Relaxed point defects in TiN2Zn (P3m1)

Each is one defect in a periodic cell, named by the atoms that it adds and removes. Nearby atoms may have rearranged, and its site needn't be the most stable one. Unless it was free, the lattice is the bulk crystal's, which may come from another functional.

One interstitial Ti atom (N32Ti17Zn16, charge +4), loosely relaxed in r2SCAN+rVV10:
65
Lattice="7.6451 2.6483 -5.1901 -1.529 7.945 -5.1901 7.6451 2.6483 5.1901" pbc="T T T"
Zn 6.035 8.747 -8.116
N 7.633 6.149 -6.177
N 4.563 6.166 -6.211
N 3.029 8.832 -6.154
N 6.113 8.823 -6.209
N 9.157 8.824 -6.186
N 10.686 11.421 -6.202
Ti 6.075 5.363 -5.278
Ti 1.525 7.941 -5.298
Ti 4.607 7.982 -5.323
Ti 7.633 7.954 -5.286
Ti 9.186 10.517 -5.093
N -0.074 7.024 -3.966
N 3.015 6.957 -3.993
N 6.093 7.019 -3.994
N 9.114 7.04 -3.99
N 4.568 9.679 -3.996
N 7.62 9.701 -4.006
N 10.647 9.688 -3.978
N 12.203 12.323 -3.997
N 7.609 4.333 -3.94
N 4.568 4.365 -3.926
Ti 8.957 3.364 -3.035
Zn 6.142 8.789 -2.952
Zn 3.009 3.49 -2.853
Zn 6.074 3.473 -2.871
Zn 1.494 6.12 -2.904
Zn 4.617 6.096 -2.913
Zn 7.612 6.168 -2.903
Zn 3.419 8.514 -2.895
Zn 9.076 8.83 -2.894
Zn 12.227 8.86 -2.936
Zn 10.659 11.464 -2.873
Zn 10.661 6.688 -2.843
Zn 10.8 4.482 -1.878
N 9.159 3.521 -1.092
N 1.517 0.867 -0.996
N 6.091 3.511 -0.975
N 4.562 6.162 -1.009
N 7.623 6.168 -0.987
N 10.678 6.182 -0.973
N 13.7 6.179 -0.996
N 6.08 8.799 -1.032
N 9.142 8.814 -0.985
N 3.043 3.485 -0.949
Ti 1.512 2.681 -0.061
Ti 7.681 2.707 -0.064
Ti 3.04 5.286 -0.141
Ti 6.071 5.34 -0.066
Ti 7.584 7.92 -0.104
Ti 4.535 7.965 -0.072
Ti 4.656 2.686 -0.023
Ti 10.677 8.009 -0.046
Ti 9.1 5.388 0.112
Ti 12.265 5.391 0.146
N 4.579 4.389 1.211
N 7.635 4.372 1.2
N 10.677 4.39 1.218
N 6.095 7.031 1.189
N 9.119 7.017 1.24
N 2.848 1.594 1.366
Zn 6.088 3.498 2.28
Zn 9.147 3.527 2.295
Zn 7.56 6.132 2.303
Ti 7.573 2.645 4.953

One interstitial Ti atom (N32Ti17Zn16, charge +3, atomic moments summing to 0.9 μB), loosely relaxed in r2SCAN+rVV10:
65
Lattice="7.6451 2.6483 -5.1901 -1.529 7.945 -5.1901 7.6451 2.6483 5.1901" pbc="T T T"
Zn 6.036 8.754 -8.115
N 7.628 6.146 -6.173
N 4.563 6.162 -6.203
N 3.031 8.827 -6.163
N 6.115 8.813 -6.208
N 9.149 8.819 -6.188
N 10.701 11.453 -6.211
Ti 6.073 5.357 -5.264
Ti 1.529 7.936 -5.301
Ti 7.634 7.947 -5.266
Ti 4.602 7.971 -5.323
Ti 12.136 10.589 -5.237
Ti 9.142 10.55 -5.124
N -0.073 7.016 -3.969
N 3.012 6.966 -3.994
N 6.083 7.014 -3.984
N 9.117 7.043 -3.988
N 4.575 9.678 -3.996
N 7.618 9.689 -3.997
N 10.676 9.68 -3.97
N 12.199 12.333 -3.989
N 7.601 4.349 -3.943
N 4.562 4.365 -3.928
Ti 8.96 3.376 -3.047
Zn 3.011 3.482 -2.858
Zn 6.076 3.484 -2.87
Zn 1.491 6.121 -2.904
Zn 4.612 6.086 -2.906
Zn 7.615 6.173 -2.901
Zn 3.442 8.508 -2.889
Zn 6.143 8.784 -2.943
Zn 9.107 8.862 -2.896
Zn 12.248 8.853 -2.924
Zn 10.658 11.455 -2.881
Zn 10.659 6.712 -2.836
Zn 10.82 4.502 -1.903
N 9.172 3.534 -1.13
N 1.513 0.865 -0.998
N 3.046 3.487 -0.954
N 6.081 3.529 -0.978
N 4.553 6.166 -1.007
N 7.623 6.161 -0.99
N 10.675 6.19 -0.975
N 13.703 6.176 -0.997
N 6.08 8.794 -1.03
N 9.138 8.809 -0.983
Ti 1.517 2.678 -0.071
Ti 7.674 2.676 -0.063
Ti 3.031 5.301 -0.134
Ti 6.077 5.326 -0.054
Ti 7.561 7.919 -0.092
Ti 4.654 2.688 -0.025
Ti 10.664 7.991 -0.039
Ti 9.088 5.376 0.1
Ti 12.267 5.382 0.135
N 4.582 4.38 1.219
N 7.631 4.385 1.202
N 10.674 4.386 1.221
N 6.107 7.031 1.2
N 9.136 7.018 1.242
N 2.851 1.604 1.344
Zn 6.095 3.494 2.28
Zn 9.136 3.522 2.291
Zn 7.584 6.144 2.307
Ti 7.57 2.624 4.955

N in place of one Zn atom (N33Ti16Zn15, charge +1), loosely relaxed in r2SCAN+rVV10:
64
Lattice="7.6451 2.6483 -5.1901 -1.529 7.945 -5.1901 7.6451 2.6483 5.1901" pbc="T T T"
Zn 5.99 8.746 -7.998
N 4.524 6.22 -6.157
N 3.099 8.86 -6.177
N 7.635 6.126 -6.086
N 6.135 8.8 -6.103
N 9.177 8.798 -6.122
N 10.712 11.489 -6.14
Ti 5.926 5.419 -5.265
Ti 1.545 8.101 -5.252
Ti 2.907 5.42 -5.165
Ti 7.67 7.921 -5.185
Ti 9.149 10.587 -5.225
Ti 12.206 10.663 -5.212
Ti 4.595 8.073 -5.147
N 12.248 12.332 -3.958
N 4.649 4.413 -3.931
N 1.489 4.486 -3.919
N 6.131 6.973 -3.911
N 9.154 6.98 -3.911
N 2.99 7.058 -3.92
N 4.6 9.648 -3.914
N 7.673 9.67 -3.929
N 10.72 9.681 -3.927
N -0.01 7.485 -3.752
N 7.996 4.144 -3.745
N 8.404 3.049 -3.093
Zn 3.044 3.591 -2.903
Zn 7.65 6.032 -2.875
Zn 10.679 6.102 -2.859
Zn 4.548 6.179 -2.855
Zn 2.951 8.822 -2.862
Zn 6.145 8.771 -2.871
Zn 12.258 8.818 -2.88
Zn 10.674 11.456 -2.905
Zn 6.027 3.451 -2.847
Zn 1.421 6.257 -2.836
Zn 9.182 8.772 -2.849
N 1.529 0.894 -1.01
N 3.08 3.558 -0.986
N 7.635 6.15 -0.965
N 9.23 3.541 -0.873
N 6.158 3.554 -0.948
N 4.597 6.183 -0.932
N 10.698 6.205 -0.938
N 13.764 6.217 -0.946
N 6.142 8.827 -0.943
N 9.106 8.866 -0.915
Ti 7.702 2.685 -0.057
Ti 7.617 7.761 -0.065
Ti 1.609 2.705 -0.04
Ti 4.564 2.688 -0.045
Ti 6.106 5.225 0.03
Ti 9.233 5.236 -0.031
Ti 3.11 5.376 -0.013
Ti 12.19 5.353 -0.03
N 3.142 1.808 1.123
N 4.607 4.409 1.261
N 7.638 4.383 1.256
N 10.714 4.457 1.259
N 6.185 7.087 1.275
Zn 6.126 3.461 2.318
Zn 9.183 3.505 2.277
Zn 7.668 6.134 2.365
Ti 7.626 2.67 5

N in place of one Zn atom (N33Ti16Zn15, charge +3), loosely relaxed in r2SCAN+rVV10:
64
Lattice="7.6451 2.6483 -5.1901 -1.529 7.945 -5.1901 7.6451 2.6483 5.1901" pbc="T T T"
N 7.557 10.135 -8.598
Zn 6.03 8.773 -8.016
N 4.52 6.209 -6.191
N 3.068 8.834 -6.205
N 10.713 11.472 -6.156
N 7.634 6.114 -6.088
N 6.107 8.81 -6.111
N 9.182 8.789 -6.134
Ti 5.917 5.387 -5.286
Ti 7.648 7.874 -5.213
Ti 4.594 8.003 -5.213
Ti 1.586 8.097 -5.215
Ti 9.246 10.487 -5.202
Ti 6.042 10.527 -5.067
N 4.629 4.406 -3.951
N 7.656 9.734 -3.974
N 10.661 9.708 -3.975
N 6.126 6.981 -3.937
N 9.154 7.018 -3.931
N 3.006 7.058 -3.939
N 4.631 9.682 -3.938
N 12.235 12.336 -3.939
N 7.969 4.119 -3.43
Zn 6.029 3.477 -2.859
Zn 3.031 3.574 -2.94
Zn 7.671 6.056 -2.888
Zn 10.687 6.134 -2.89
Zn 4.554 6.169 -2.871
Zn 2.975 8.83 -2.873
Zn 12.245 8.841 -2.921
Zn 10.653 11.491 -2.931
Zn 1.452 6.273 -2.847
Zn 6.159 8.758 -2.848
Zn 9.135 8.791 -2.849
N 8.768 3.299 -2.692
N 9.119 3.51 -1.431
N 3.067 3.541 -1.017
N 6.158 3.52 -0.953
N 4.604 6.175 -0.953
N 7.63 6.157 -0.977
N 10.688 6.19 -0.977
N 1.505 0.885 -0.895
N 13.795 6.2 -0.917
N 6.148 8.863 -0.921
N 9.09 8.877 -0.917
Ti 4.575 2.67 -0.078
Ti 9.224 5.293 -0.069
Ti 12.199 5.331 -0.06
Ti 7.605 7.758 -0.075
Ti 1.635 2.699 -0.031
Ti 6.103 5.205 -0.008
Ti 3.108 5.333 -0.044
Ti 4.602 7.998 -0.047
Ti 10.536 8.048 -0.012
N 3.166 1.827 1.127
N 4.612 4.42 1.231
N 7.674 4.374 1.214
N 10.638 4.419 1.16
N 9.124 7.094 1.211
N 6.172 7.094 1.263
Zn 6.118 3.524 2.35
Zn 9.178 3.526 2.364
Zn 7.654 6.133 2.355
Ti 7.615 2.656 5.158

N in place of one Zn atom (N33Ti16Zn15, charge -1), loosely relaxed in r2SCAN+rVV10:
64
Lattice="7.6451 2.6483 -5.1901 -1.529 7.945 -5.1901 7.6451 2.6483 5.1901" pbc="T T T"
Zn 6.192 8.836 -8.091
N 4.586 6.202 -6.173
N 7.67 6.193 -6.164
N 6.132 8.757 -6.163
N 3.066 8.828 -6.149
N 9.193 8.869 -6.142
N 10.726 11.48 -6.13
Ti 6.164 5.362 -5.273
Ti 3.108 5.383 -5.226
Ti 4.571 8.016 -5.217
Ti 7.642 7.987 -5.232
Ti 7.677 2.745 -5.117
Ti 9.172 5.28 -5.101
Ti 1.462 8.026 -5.122
Ti 9.355 10.552 -5.028
N 0.045 6.962 -4.066
N 7.612 4.438 -4.039
N 4.586 9.709 -3.968
N 7.656 9.701 -3.966
N 4.593 4.39 -3.943
N 3.083 7.04 -3.925
N 6.142 7.035 -3.942
N 9.201 7.03 -3.937
N 10.68 9.736 -3.908
N 12.284 12.353 -3.929
Zn 3.092 3.522 -2.879
Zn 6.164 3.547 -2.89
Zn 7.663 6.124 -2.881
Zn 10.685 6.094 -2.852
Zn 1.516 6.206 -2.875
Zn 4.617 6.16 -2.881
Zn 2.99 8.809 -2.859
Zn 6.109 8.822 -2.92
Zn 9.153 8.765 -2.878
Zn 12.225 8.819 -2.9
Zn 10.752 11.542 -2.858
N 8.516 3.098 -1.905
N 9.248 3.642 -1.126
N 1.54 0.889 -0.957
N 3.051 3.544 -0.973
N 6.079 3.578 -0.965
N 7.69 6.122 -0.967
N 4.593 6.19 -0.954
N 13.779 6.178 -0.976
N 6.127 8.833 -1.006
N 9.215 8.83 -0.984
N 10.729 6.207 -0.938
Ti 7.617 2.68 -0.089
Ti 3.08 5.248 -0.072
Ti 12.246 5.38 -0.064
Ti 4.672 8.012 -0.062
Ti 7.69 8.033 -0.119
Ti 4.589 2.665 -0.044
Ti 6.126 5.346 -0.035
Ti 9.181 5.43 0.113
N 3.084 1.758 1.188
N 10.692 4.39 1.249
N 6.096 7.049 1.225
N 4.55 4.405 1.254
N 7.636 4.407 1.258
N 9.174 7.034 1.255
Zn 6.104 3.527 2.296
Zn 9.137 3.506 2.316
Zn 7.602 6.189 2.308

N in place of one Zn atom (N33Ti16Zn15, charge -3), loosely relaxed in r2SCAN+rVV10:
64
Lattice="7.6451 2.6483 -5.1901 -1.529 7.945 -5.1901 7.6451 2.6483 5.1901" pbc="T T T"
Zn 6.203 8.866 -8.08
N 7.631 10.628 -6.748
N 4.567 6.186 -6.153
N 7.655 6.155 -6.161
N 6.074 8.683 -6.172
N 9.215 8.681 -6.163
N 3.059 8.839 -6.165
N 10.685 11.491 -6.168
Ti 6.087 5.327 -5.271
Ti 7.591 7.921 -5.26
Ti 9.094 10.625 -5.32
Ti 2.988 5.38 -5.219
Ti 10.671 7.947 -5.213
Ti 4.528 8.033 -5.21
Ti 12.166 10.635 -5.235
Ti 7.648 2.685 -5.119
Ti 9.128 5.259 -5.081
Ti 1.43 8.052 -5.133
N 0.004 7.002 -4.115
N 7.653 4.415 -4.004
N 4.609 9.686 -3.956
N 7.667 9.747 -4
N 10.722 9.722 -3.965
N 4.639 4.394 -3.924
N 1.552 4.461 -3.933
N 3.071 7.045 -3.917
N 6.172 7.03 -3.927
N 9.207 7.032 -3.909
N 12.282 12.34 -3.933
Zn 6.208 3.535 -2.888
Zn 3.065 3.582 -2.869
Zn 7.692 6.103 -2.858
Zn 10.714 6.096 -2.859
Zn 4.622 6.176 -2.884
Zn 1.465 6.258 -2.882
Zn 3.016 8.828 -2.896
Zn 6.138 8.829 -2.93
Zn 9.193 8.844 -2.934
Zn 12.24 8.812 -2.885
Zn 10.714 11.479 -2.892
N 1.527 0.908 -0.969
N 3.078 3.535 -0.961
N 6.15 3.55 -0.982
N 9.172 3.876 -1.044
N 4.594 6.194 -0.956
N 7.607 6.197 -0.953
N 13.753 6.183 -0.961
N 6.083 8.844 -1.013
N 9.187 8.839 -1.019
N 10.743 6.24 -0.944
Ti 4.574 2.716 -0.07
Ti 7.688 2.705 -0.128
Ti 7.613 8.031 -0.146
Ti 6.123 5.391 -0.006
Ti 12.191 5.403 -0.01
Ti 9.166 5.333 0.074
N 3.092 1.76 1.178
N 6.12 7.051 1.24
N 4.607 4.371 1.267
N 7.655 4.427 1.286
N 10.732 4.44 1.272
Zn 6.145 3.498 2.303
Zn 9.194 3.546 2.308
Zn 7.665 6.232 2.304

N in place of one Zn atom (N33Ti16Zn15, charge +2, atomic moments summing to 0.8 μB), loosely relaxed in r2SCAN+rVV10:
64
Lattice="7.6451 2.6483 -5.1901 -1.529 7.945 -5.1901 7.6451 2.6483 5.1901" pbc="T T T"
N 7.563 10.132 -8.615
Zn 6.058 8.774 -8.018
N 4.524 6.212 -6.189
N 3.066 8.833 -6.2
N 10.725 11.482 -6.16
N 7.632 6.115 -6.081
N 6.101 8.808 -6.108
N 9.17 8.796 -6.137
Ti 5.916 5.394 -5.28
Ti 7.644 7.894 -5.199
Ti 4.572 7.987 -5.194
Ti 1.586 8.085 -5.204
Ti 9.217 10.518 -5.239
Ti 6.031 10.517 -5.107
N 7.658 9.711 -3.965
N 10.666 9.705 -3.971
N 4.62 4.405 -3.94
N 6.123 6.976 -3.925
N 9.163 7.023 -3.93
N 3.024 7.08 -3.937
N 4.635 9.687 -3.921
N 12.236 12.324 -3.927
N 7.961 4.123 -3.449
Zn 3.006 3.559 -2.952
Zn 6.034 3.474 -2.866
Zn 7.673 6.056 -2.895
Zn 10.694 6.133 -2.886
Zn 4.545 6.166 -2.864
Zn 1.461 6.285 -2.854
Zn 12.247 8.842 -2.915
Zn 2.998 8.855 -2.876
Zn 10.65 11.481 -2.93
Zn 6.16 8.763 -2.84
Zn 9.147 8.799 -2.844
N 8.783 3.31 -2.711
N 9.169 3.548 -1.452
N 3.063 3.545 -1.023
N 6.155 3.523 -0.955
N 7.624 6.144 -0.984
N 10.701 6.204 -0.976
N 1.511 0.883 -0.903
N 4.599 6.176 -0.948
N 13.799 6.203 -0.907
N 6.155 8.858 -0.91
N 9.091 8.865 -0.908
Ti 4.559 2.674 -0.083
Ti 9.182 5.187 -0.134
Ti 12.182 5.341 -0.062
Ti 7.609 7.741 -0.068
Ti 1.628 2.703 -0.035
Ti 6.092 5.213 0.007
Ti 3.094 5.354 -0.035
Ti 4.589 8.005 -0.031
Ti 10.528 8.001 -0.006
N 3.168 1.83 1.124
N 4.615 4.42 1.234
N 7.672 4.386 1.223
N 10.64 4.407 1.157
N 9.123 7.136 1.238
N 6.178 7.086 1.271
Zn 9.171 3.511 2.35
Zn 6.132 3.529 2.354
Zn 7.673 6.135 2.357
Ti 7.623 2.655 5.168

N in place of one Zn atom (N33Ti16Zn15, charge -2, atomic moments summing to 0.8 μB), loosely relaxed in r2SCAN+rVV10:
64
Lattice="7.6451 2.6483 -5.1901 -1.529 7.945 -5.1901 7.6451 2.6483 5.1901" pbc="T T T"
Zn 6.181 8.842 -8.091
N 7.619 10.687 -6.77
N 4.571 6.187 -6.164
N 7.655 6.162 -6.156
N 6.078 8.696 -6.177
N 9.214 8.703 -6.167
N 3.053 8.839 -6.164
N 10.691 11.491 -6.176
Ti 6.101 5.327 -5.268
Ti 9.171 10.596 -5.311
Ti 3.018 5.401 -5.235
Ti 7.587 7.934 -5.239
Ti 4.53 8.029 -5.218
Ti 12.196 10.647 -5.245
Ti 7.642 2.709 -5.117
Ti 9.131 5.279 -5.091
Ti 1.438 8.046 -5.128
N 0.01 6.993 -4.081
N 7.647 4.413 -4.006
N 4.616 9.698 -3.97
N 7.671 9.736 -4.015
N 10.704 9.727 -3.981
N 4.635 4.394 -3.931
N 3.08 7.036 -3.921
N 6.173 7.036 -3.933
N 9.209 7.032 -3.911
N 12.271 12.332 -3.936
Zn 6.202 3.521 -2.894
Zn 3.095 3.568 -2.864
Zn 7.692 6.106 -2.858
Zn 10.713 6.105 -2.855
Zn 1.484 6.218 -2.891
Zn 4.632 6.175 -2.885
Zn 3.021 8.819 -2.905
Zn 6.145 8.837 -2.93
Zn 9.183 8.84 -2.926
Zn 12.226 8.817 -2.895
Zn 10.709 11.476 -2.889
N 1.526 0.899 -0.958
N 3.065 3.534 -0.962
N 6.144 3.552 -0.986
N 9.173 3.858 -1.009
N 4.596 6.192 -0.96
N 13.757 6.182 -0.962
N 6.09 8.844 -1.014
N 9.186 8.845 -1.01
N 7.632 6.191 -0.95
N 10.727 6.233 -0.94
Ti 4.55 2.707 -0.063
Ti 7.622 2.699 -0.119
Ti 7.613 8.038 -0.147
Ti 3.029 5.297 -0.025
Ti 6.113 5.393 -0.012
Ti 12.192 5.407 -0.009
Ti 9.161 5.4 0.126
N 3.102 1.765 1.178
N 6.114 7.045 1.229
N 4.604 4.383 1.26
N 7.655 4.413 1.284
N 10.726 4.433 1.265
N 9.191 7.079 1.264
Zn 6.132 3.505 2.305
Zn 9.192 3.522 2.311
Zn 7.639 6.214 2.316

N in place of one Zn atom (N33Ti16Zn15, charge -4, atomic moments summing to 0.9 μB), loosely relaxed in r2SCAN+rVV10:
64
Lattice="7.6451 2.6483 -5.1901 -1.529 7.945 -5.1901 7.6451 2.6483 5.1901" pbc="T T T"
Ti 6.106 10.589 -10.306
Zn 6.185 8.88 -8.068
N 7.649 10.643 -6.781
N 7.652 6.156 -6.162
N 6.094 8.69 -6.16
N 3.07 8.838 -6.168
N 10.707 11.519 -6.172
N 4.572 6.194 -6.148
N 9.207 8.681 -6.148
Ti 6.091 5.298 -5.274
Ti 9.057 10.63 -5.284
Ti 7.62 7.893 -5.241
Ti 4.562 8.014 -5.215
Ti 12.127 10.583 -5.219
Ti 9.145 5.223 -5.075
Ti 1.439 8.005 -5.122
N -0.006 7.015 -4.113
N 7.645 4.43 -4.009
N 4.586 9.689 -3.959
N 7.656 9.739 -3.957
N 4.635 4.409 -3.929
N 1.558 4.469 -3.929
N 6.152 7.044 -3.924
N 3.052 7.062 -3.908
N 9.202 7.053 -3.906
N 10.738 9.728 -3.939
N 12.272 12.365 -3.922
Zn 3.07 3.586 -2.88
Zn 6.205 3.562 -2.886
Zn 7.679 6.122 -2.871
Zn 10.714 6.113 -2.869
Zn 4.603 6.183 -2.889
Zn 1.458 6.271 -2.864
Zn 3 8.849 -2.895
Zn 6.115 8.833 -2.918
Zn 12.261 8.818 -2.881
Zn 9.203 8.858 -2.919
Zn 10.714 11.495 -2.893
N 9.176 3.906 -1.132
N 1.533 0.903 -0.961
N 3.086 3.529 -0.969
N 6.138 3.572 -0.981
N 4.582 6.191 -0.959
N 7.593 6.213 -0.969
N 13.761 6.187 -0.977
N 10.75 6.257 -0.955
N 6.082 8.847 -1.004
N 9.182 8.84 -1.002
Ti 4.614 2.677 -0.089
Ti 7.77 2.697 -0.095
Ti 7.583 8.001 -0.124
Ti 3.025 5.258 -0.035
Ti 6.131 5.334 -0.021
Ti 9.168 5.311 0.034
Ti 12.194 5.363 -0.034
Ti 10.631 8.01 -0.021
N 3.073 1.767 1.171
N 6.133 7.07 1.244
N 4.607 4.385 1.269
N 7.659 4.436 1.273
N 10.724 4.444 1.266
Zn 6.139 3.499 2.289
Zn 9.188 3.561 2.316
Zn 7.677 6.242 2.299

N in place of one Ti atom (N33Ti15Zn16, charge +1), loosely relaxed in r2SCAN+rVV10:
64
Lattice="7.6451 2.6483 -5.1901 -1.529 7.945 -5.1901 7.6451 2.6483 5.1901" pbc="T T T"
Zn 6.112 8.934 -8.111
N 6.123 8.829 -6.161
N 7.623 6.145 -6.114
N 4.641 6.165 -6.113
N 3.078 8.837 -6.097
N 9.186 8.815 -6.136
N 10.693 11.476 -6.093
Ti 7.651 7.961 -5.291
Ti 9.085 10.562 -5.266
Ti 4.504 7.941 -5.21
Ti 1.426 7.977 -5.189
Ti 10.643 7.852 -5.124
Ti 6.218 5.427 -4.913
Ti 12.019 10.544 -4.928
N 7.693 9.715 -3.962
N 4.617 4.386 -3.941
N 7.656 4.545 -3.876
N 0.126 6.993 -3.856
N 6.165 7.049 -3.869
N 3.174 7.054 -3.915
N 9.228 7.12 -3.913
N 4.614 9.719 -3.915
N 10.692 9.71 -3.858
N 12.111 12.287 -3.851
Zn 6.173 8.82 -3.037
Zn 6.22 3.462 -2.932
Zn 9.09 3.482 -2.947
Zn 3.056 3.579 -2.838
Zn 4.585 6.149 -2.8
Zn 10.705 6.126 -2.839
Zn 1.678 6.225 -2.835
Zn 7.786 6.247 -2.806
Zn 3.056 8.825 -2.836
Zn 9.17 8.837 -2.811
Zn 12.284 8.794 -2.816
Zn 10.632 11.465 -2.773
N 1.711 0.976 -1.025
N 9.162 3.536 -0.994
N 6.101 3.56 -0.986
N 14.016 5.938 -1.039
N 6.033 9.201 -1.023
N 5.535 10.274 -0.972
N 3.078 3.552 -0.941
N 4.564 6.247 -0.908
N 10.75 6.153 -0.922
N 7.654 6.26 -0.919
N 9.178 8.809 -0.9
Ti 4.567 2.667 -0.059
Ti 7.575 2.657 -0.118
Ti 9.107 5.297 -0.073
Ti 6.075 5.434 -0.086
Ti 10.804 7.939 -0.062
Ti 1.501 2.534 -0.014
Ti 12.075 5.171 0.217
Ti 7.835 7.979 0.269
N 7.682 4.438 1.232
N 6.099 7.088 1.247
N 3.06 1.748 1.274
N 4.569 4.426 1.272
N 10.679 4.423 1.266
N 9.173 7.044 1.302
Zn 6.112 3.594 2.132
Zn 9.154 3.534 2.289
Zn 7.603 6.153 2.359

N in place of one Ti atom (N33Ti15Zn16, charge -1), loosely relaxed in r2SCAN+rVV10:
64
Lattice="7.6451 2.6483 -5.1901 -1.529 7.945 -5.1901 7.6451 2.6483 5.1901" pbc="T T T"
Zn 6.099 8.928 -8.118
N 6.128 8.827 -6.173
N 4.629 6.142 -6.125
N 7.635 6.15 -6.141
N 3.083 8.828 -6.097
N 9.171 8.819 -6.133
N 10.697 11.472 -6.105
Ti 9.077 10.608 -5.28
Ti 4.518 7.915 -5.207
Ti 10.622 7.899 -5.171
Ti 1.461 8.024 -5.201
Ti 7.585 7.98 -5.227
Ti 6.261 5.3 -5.05
Ti 12.073 10.59 -4.968
N 4.591 9.714 -3.998
N 7.652 9.701 -3.96
N 4.617 4.373 -3.942
N 7.647 4.548 -3.872
N 0.126 6.977 -3.855
N 3.168 7.038 -3.907
N 6.166 7.078 -3.919
N 9.246 7.093 -3.918
N 10.702 9.682 -3.895
N 12.049 12.244 -3.787
Zn 9.068 3.464 -2.964
Zn 6.216 3.446 -2.944
Zn 3.052 3.543 -2.857
Zn 10.722 6.125 -2.858
Zn 1.655 6.161 -2.851
Zn 6.072 8.852 -2.89
Zn 4.653 6.142 -2.832
Zn 7.737 6.27 -2.842
Zn 3.065 8.815 -2.848
Zn 9.152 8.828 -2.85
Zn 12.262 8.771 -2.839
Zn 10.56 11.412 -2.776
N 1.768 1.016 -1.05
N 9.155 3.547 -1.007
N 3.086 3.56 -0.95
N 6.108 3.563 -0.997
N 14.057 5.939 -0.979
N 6.06 9.193 -0.967
N 4.574 6.231 -0.919
N 10.739 6.164 -0.938
N 7.629 6.263 -0.94
N 9.176 8.832 -0.933
N 5.71 10.365 -0.465
Ti 7.575 2.676 -0.077
Ti 9.087 5.353 -0.061
Ti 10.769 7.931 -0.056
Ti 1.528 2.565 -0.032
Ti 4.622 2.703 -0.037
Ti 6.072 5.428 -0.047
Ti 7.718 8.113 0.122
Ti 12.134 5.212 0.176
N 7.663 4.429 1.223
N 10.676 4.406 1.23
N 3.05 1.729 1.276
N 4.622 4.386 1.273
N 9.186 7.041 1.256
N 6.098 7.078 1.255
Zn 6.133 3.504 2.295
Zn 9.117 3.516 2.278
Zn 7.636 6.188 2.317

N in place of one Ti atom (N33Ti15Zn16, charge -3), loosely relaxed in r2SCAN+rVV10:
64
Lattice="7.6451 2.6483 -5.1901 -1.529 7.945 -5.1901 7.6451 2.6483 5.1901" pbc="T T T"
Zn 6.113 8.947 -8.113
N 7.682 6.169 -6.176
N 6.123 8.82 -6.168
N 4.624 6.13 -6.12
N 3.103 8.826 -6.073
N 9.179 8.826 -6.129
N 10.708 11.471 -6.115
Ti 9.05 10.587 -5.26
Ti 6.132 5.099 -5.192
Ti 9.113 5.228 -5.207
Ti 4.53 7.84 -5.184
Ti 7.544 7.876 -5.215
Ti 10.624 7.922 -5.187
Ti 1.445 8.003 -5.203
Ti 12.089 10.613 -5.007
N 4.662 4.384 -3.907
N 7.663 4.542 -3.896
N 0.135 6.976 -3.875
N 3.17 7.045 -3.887
N 6.166 7.128 -3.909
N 9.219 7.087 -3.922
N 10.714 9.673 -3.891
N 4.626 9.759 -3.935
N 7.672 9.75 -3.943
N 12.043 12.234 -3.769
Zn 9.091 3.467 -2.965
Zn 6.252 3.444 -2.939
Zn 3.117 3.546 -2.852
Zn 4.689 6.146 -2.853
Zn 1.642 6.163 -2.853
Zn 10.718 6.152 -2.866
Zn 9.16 8.833 -2.871
Zn 6.128 8.87 -2.87
Zn 7.697 6.24 -2.848
Zn 3.098 8.833 -2.85
Zn 12.284 8.812 -2.839
Zn 10.554 11.409 -2.765
N 1.778 1.03 -1.049
N 6.119 3.554 -0.985
N 9.155 3.55 -1.004
N 10.722 6.169 -0.953
N 9.195 8.859 -0.959
N 3.111 3.565 -0.943
N 14 5.96 -0.94
N 4.583 6.22 -0.933
N 7.624 6.256 -0.936
N 6.026 9.142 -0.937
N 5.78 10.409 -0.485
Ti 6.06 5.373 -0.058
Ti 7.552 2.624 -0.042
Ti 4.57 2.665 -0.021
Ti 9.101 5.333 -0.036
Ti 10.622 7.897 -0.045
Ti 7.528 8.115 0.021
Ti 12.184 5.195 0.154
N 10.67 4.426 1.241
N 7.655 4.459 1.237
N 3.09 1.745 1.29
N 4.619 4.419 1.275
N 9.254 7.046 1.253
N 6.127 7.092 1.264
Zn 6.127 3.58 2.32
Zn 9.115 3.56 2.287
Zn 7.68 6.239 2.292

N in place of one Ti atom (N33Ti15Zn16, charge -5), loosely relaxed in r2SCAN+rVV10:
64
Lattice="7.6451 2.6483 -5.1901 -1.529 7.945 -5.1901 7.6451 2.6483 5.1901" pbc="T T T"
Zn 6.135 8.921 -8.131
N 6.161 8.814 -6.186
N 10.667 11.301 -6.168
N 4.54 6.202 -6.136
N 7.683 6.218 -6.105
N 3.047 8.808 -6.127
N 9.193 8.802 -6.084
Ti 6.139 10.527 -5.298
Ti 9.062 5.214 -5.151
Ti 4.547 7.874 -5.15
Ti 7.664 7.932 -5.186
Ti 10.706 7.92 -5.168
Ti 1.39 7.999 -5.187
Ti 9.249 10.628 -5.135
Ti 6.11 5.279 -5.023
N 4.582 9.681 -4.065
N 1.616 4.376 -3.877
N 3.155 7.038 -3.888
N 6.127 7.128 -3.892
N 9.202 7.109 -3.88
N 7.6 9.713 -3.907
N 10.676 9.7 -3.877
N 12.154 12.296 -3.876
N 4.623 4.423 -3.834
N 7.712 4.594 -3.77
N 0.158 6.985 -3.833
Zn 6.27 3.472 -2.93
Zn 9.123 3.466 -2.895
Zn 10.704 6.149 -2.857
Zn 3.065 8.837 -2.878
Zn 12.237 8.848 -2.862
Zn 6.056 8.918 -2.856
Zn 3.121 3.486 -2.833
Zn 1.646 6.143 -2.807
Zn 4.65 6.187 -2.795
Zn 7.674 6.312 -2.786
Zn 9.153 8.858 -2.83
Zn 10.679 11.447 -2.838
N 1.65 0.971 -0.979
N 6.138 3.543 -0.974
N 9.197 3.528 -0.95
N 6.208 8.546 -1.012
N 3.072 3.548 -0.916
N 7.692 6.15 -0.891
N 4.6 6.153 -0.896
N 10.718 6.189 -0.936
N 9.187 8.825 -0.913
N 13.835 6.46 -0.844
Ti 4.592 2.612 -0.106
Ti 9.221 5.297 -0.002
Ti 12.379 5.329 0.008
Ti 6.149 5.374 -0.038
Ti 10.695 7.946 -0.004
Ti 4.667 8.092 -0.041
Ti 7.621 8.042 0.065
N 3.076 1.737 1.281
N 4.562 4.426 1.287
N 10.703 4.387 1.267
N 7.676 4.452 1.29
N 6.14 7.061 1.308
Zn 6.123 3.535 2.055
Zn 9.133 3.516 2.33
Zn 7.686 6.203 2.355
N 6.033 2.666 3.765
